Relaxed crystal structures

NaSr3CBr3 (I4132), relaxed in r2SCAN:
{"group": "I4_132", "cell": {"a": 12.144}, "sites": [["C", "8a", 0.125, 0.125, 0.125], ["Na", "8b", 0.875, 0.875, 0.875], ["Sr", "24g", 0.125, 0.0995, 0.3495], ["Br", "24h", 0.125, 0.3848, 0.8652]]}

La3CBr6 (P-1), relaxed in r2SCAN:
{"group": "P-1", "cell": {"a": 9.37, "b": 9.35, "c": 9.863, "alpha": 107.52, "beta": 110.33, "gamma": 107.28}, "sites": [["La", "2i", 0.3109, 0.1116, 0.0427], ["La", "2i", 0.0389, 0.3118, 0.1144], ["La", "2i", 0.1478, 0.0458, 0.3521], ["C", "2i", 0.0352, 0.0099, 0.0807], ["Br", "2i", 0.3854, 0.4649, 0.1608], ["Br", "2i", 0.1568, 0.381, 0.4558], ["Br", "2i", 0.4881, 0.1486, 0.3744], ["Br", "2i", 0.3168, 0.7758, 0.9241], ["Br", "2i", 0.9211, 0.3247, 0.7871], ["Br", "2i", 0.78, 0.9092, 0.2942]]}

La3CI6 (P-1), relaxed in r2SCAN:
{"group": "P-1", "cell": {"a": 9.892, "b": 9.886, "c": 10.309, "alpha": 107.51, "beta": 108.21, "gamma": 107.15}, "sites": [["La", "2i", 0.2937, 0.0995, 0.0359], ["La", "2i", 0.0335, 0.2966, 0.1022], ["La", "2i", 0.1224, 0.0385, 0.3323], ["C", "2i", 0.0279, 0.0079, 0.0753], ["I", "2i", 0.3842, 0.4606, 0.1534], ["I", "2i", 0.1483, 0.3838, 0.452], ["I", "2i", 0.4726, 0.149, 0.3734], ["I", "2i", 0.3189, 0.769, 0.9223], ["I", "2i", 0.9236, 0.327, 0.7814], ["I", "2i", 0.7644, 0.9116, 0.2994]]}

La3CI6 (P-1), relaxed in r2SCANh:
{"group": "P-1", "cell": {"a": 9.884, "b": 9.881, "c": 10.304, "alpha": 107.5, "beta": 108.23, "gamma": 107.15}, "sites": [["La", "2i", 0.2936, 0.0994, 0.0358], ["La", "2i", 0.0335, 0.2964, 0.1022], ["La", "2i", 0.1226, 0.0384, 0.3319], ["C", "2i", 0.0279, 0.0079, 0.0753], ["I", "2i", 0.3841, 0.4604, 0.1532], ["I", "2i", 0.1482, 0.3836, 0.4519], ["I", "2i", 0.4729, 0.1488, 0.3731], ["I", "2i", 0.3187, 0.7691, 0.9223], ["I", "2i", 0.9235, 0.3271, 0.7817], ["I", "2i", 0.7646, 0.9115, 0.2994]]}
